Relaxed structures: amorphous Si52Al29Y19 oxide

A learned potential made each cell by melting and quenching, and DFT then relaxed it at 0 K.

A cell of the glass, with its volume free (Al11O65Si19Y7), relaxed in r2SCAN+rVV10:
102
Lattice="11.1192 0 0 0 11.1192 0 0 0 11.1192" pbc="T T T"
O 11.03 3.743 0.116
O 1.103 6.152 0.127
Y 7.406 2.865 0.173
Si 1.286 4.598 0.337
Si 3.434 9.519 0.281
Si 10.744 2.143 0.37
O 5.002 3.293 0.432
Y 0.16 7.922 0.394
O 2.118 10.529 0.409
O 8.184 4.813 0.701
O 2.945 1.697 1.224
O 9.702 6.802 1.228
Al 6.099 8.74 1.318
O 6.81 10.312 1.265
O 4.275 8.862 1.513
Al 4.623 2.212 1.722
O 0.121 1.592 1.775
O 6.36 1.662 1.92
O 1.742 4.325 1.926
Si 9.082 5.469 1.871
Si 6.924 0.195 2.48
O 9.961 4.398 2.745
O 6.301 8.114 2.952
Y 1.61 2.117 3.141
O 8.313 0.102 3.245
O 8.124 5.861 3.212
Si 1.803 5.188 3.334
O 4.03 2.078 3.382
O 0.985 6.532 3.472
O 2.556 9.626 3.531
O 5.616 10.971 3.528
O 3.43 5.389 3.553
O 11.087 9.659 3.56
Al 7.606 7.411 3.886
O 8.998 8.401 3.998
Y 4.464 8.979 3.999
Al 9.41 10.111 4.042
Al 9.053 4.628 4.247
Si 1.291 10.188 4.34
Si 4.841 1.06 4.357
O 1.486 3.969 4.418
O 1.273 0.642 4.613
O 8.03 3.396 4.81
O 5.625 4.483 4.803
Si 4.301 5.39 4.901
Y 10.867 7.532 5.047
O 5.922 1.901 5.132
O 4.656 6.979 5.115
O 3.881 0.235 5.325
Si 6.591 3.323 5.448
O 9.816 5.469 5.544
O 7.219 7.007 5.52
O 9.726 10.521 5.684
O 1.286 9.277 5.806
Al 1.723 4.086 6.203
O 3.439 4.869 6.213
Si 5.89 7.307 6.312
O 5.55 8.924 6.349
O 7.378 0.103 6.641
O 0.985 5.762 6.578
Al 3.262 0.97 6.82
O 2.456 2.528 6.869
O 0.086 3.574 6.887
Si 10.614 5.154 6.979
Si 8.936 10.996 7.008
O 6.572 3.366 7.059
O 10.21 7.668 7.066
Al 6.036 10.372 7.233
O 5.457 6.201 7.373
Si 1.582 9.605 7.398
O 1.916 0.07 7.51
O 4.682 0.362 7.714
O 9.694 1.138 7.66
Al 4.073 5.319 7.84
O 2.829 8.696 7.874
Y 0.453 1.796 8.049
O 8.984 9.797 8.135
O 9.809 5.25 8.347
Si 10.069 8.624 8.324
O 0.403 9.426 8.468
Si 6.23 3.287 8.602
O 7.363 7.553 8.564
O 4.64 3.862 8.743
O 2.992 6.218 8.821
O 6.308 10.032 8.982
Si 3.288 7.75 9.124
O 4.845 7.979 9.347
Al 5.096 0.368 9.436
O 6.147 1.856 9.442
O 7.194 4.187 9.492
Si 6.398 8.433 9.477
Y 8.493 6.098 9.78
O 9.967 7.899 9.791
O 3.408 1.462 9.871
Al 3.864 3.21 10.228
O 0.824 1.44 10.424
O 2.365 3.945 10.473
O 2.637 8.342 10.535
O 4.507 10.466 10.702
Si 2.298 0.97 11.034
O 9.255 1.834 11.044
O 6.769 8.021 11.013

A cell of the glass, with its volume free (Al9O62Si19Y7), relaxed in r2SCAN+rVV10:
97
Lattice="10.7991 0 0 0 10.7991 0 0 0 10.7991" pbc="T T T"
O 7.326 6.547 0.239
Si 5.059 9.802 0.388
Al 10.502 3.674 0.528
Si 2.177 2.633 0.614
O 9.01 2.749 0.676
O 5.544 4.582 0.742
O 7.789 0.406 0.819
Y 9.738 6.998 0.834
Al 8.001 9.523 0.872
O 6.311 9.089 1.155
O 10.768 5.179 1.339
O 3.244 3.5 1.448
O 4.018 10.538 1.39
O 0.822 2.471 1.535
Y 5.454 6.782 1.537
O 9.246 8.882 1.885
Si 4.696 3.954 2.007
O 0.925 7.176 2.583
O 5.512 2.732 2.732
O 3.742 7.616 2.657
O 1.855 9.523 2.725
Si 3.105 10.667 2.72
O 2.427 1.257 3.037
O 4.53 5.194 3.032
O 9.216 6.323 2.988
O 7.465 4.402 3.105
Al 0.102 5.57 3.126
Si 2.255 7.94 3.09
Al 0.943 2.258 3.387
O 7.878 1.8 3.458
O 6.597 6.894 3.464
Y 10.364 9.634 3.509
O 10.409 1.053 3.616
Si 6.838 3.01 3.647
O 0.159 3.868 3.634
Si 7.841 5.871 3.73
O 4.017 10.081 3.916
Si 9.022 1.302 4.495
Y 4.614 6.701 4.761
O 2.372 7.71 4.757
O 8.695 10.532 4.896
O 0.486 5.986 4.953
O 5.696 0.679 5.308
O 1.409 2.383 5.262
O 6.535 3.134 5.271
O 8.128 5.618 5.278
O 10.733 8.585 5.274
Si 4.492 10.4 5.402
O 4.081 2.719 5.47
Si 0.942 7.401 5.605
O 9.213 2.288 5.72
Y 10.42 4.036 5.766
Si 5.499 2.142 6.021
O 5.019 9 6.022
Si 2.749 2.049 6.055
O 3.222 0.394 6.209
O 3.955 5.481 6.376
O 8.014 8.25 6.623
Al 8.517 9.933 6.551
Al 7.991 6.463 6.819
O 6.081 6.734 6.774
O 9.554 5.601 7.185
O 1.243 7.401 7.21
Al 6.302 8.623 7.235
O 7.034 10.352 7.512
O 9.779 10.605 7.454
O 5.42 1.733 7.625
O 2.717 2.527 7.618
Si 4.998 5.69 7.577
O 0.454 4.101 7.935
O 5.828 4.49 8.247
O 3.531 9.209 8.406
O 1.017 1.021 8.555
Si 10.218 5.225 8.596
Y 3.381 0.536 8.669
Al 6.487 0.76 8.661
Al 1.341 2.775 8.656
O 7.84 6.32 8.658
O 4.332 6.543 8.811
Si 0.942 7.784 8.754
Si 10.611 10.754 8.775
O 6.243 8.327 8.992
O 0.45 9.279 9.126
O 10.662 6.662 9.31
Si 3.669 7.918 9.333
O 7.519 1.934 9.496
O 2.161 7.452 9.746
Si 7.437 7.509 9.671
O 9.486 4.499 9.837
O 5.358 0.014 9.909
Y 7.119 4.355 9.936
O 9.796 0.584 10.031
O 8.546 8.576 10.219
O 1.268 3.493 10.267
O 2.839 1.523 10.491
Si 8.565 1.433 10.693
O 4.312 8.363 10.783
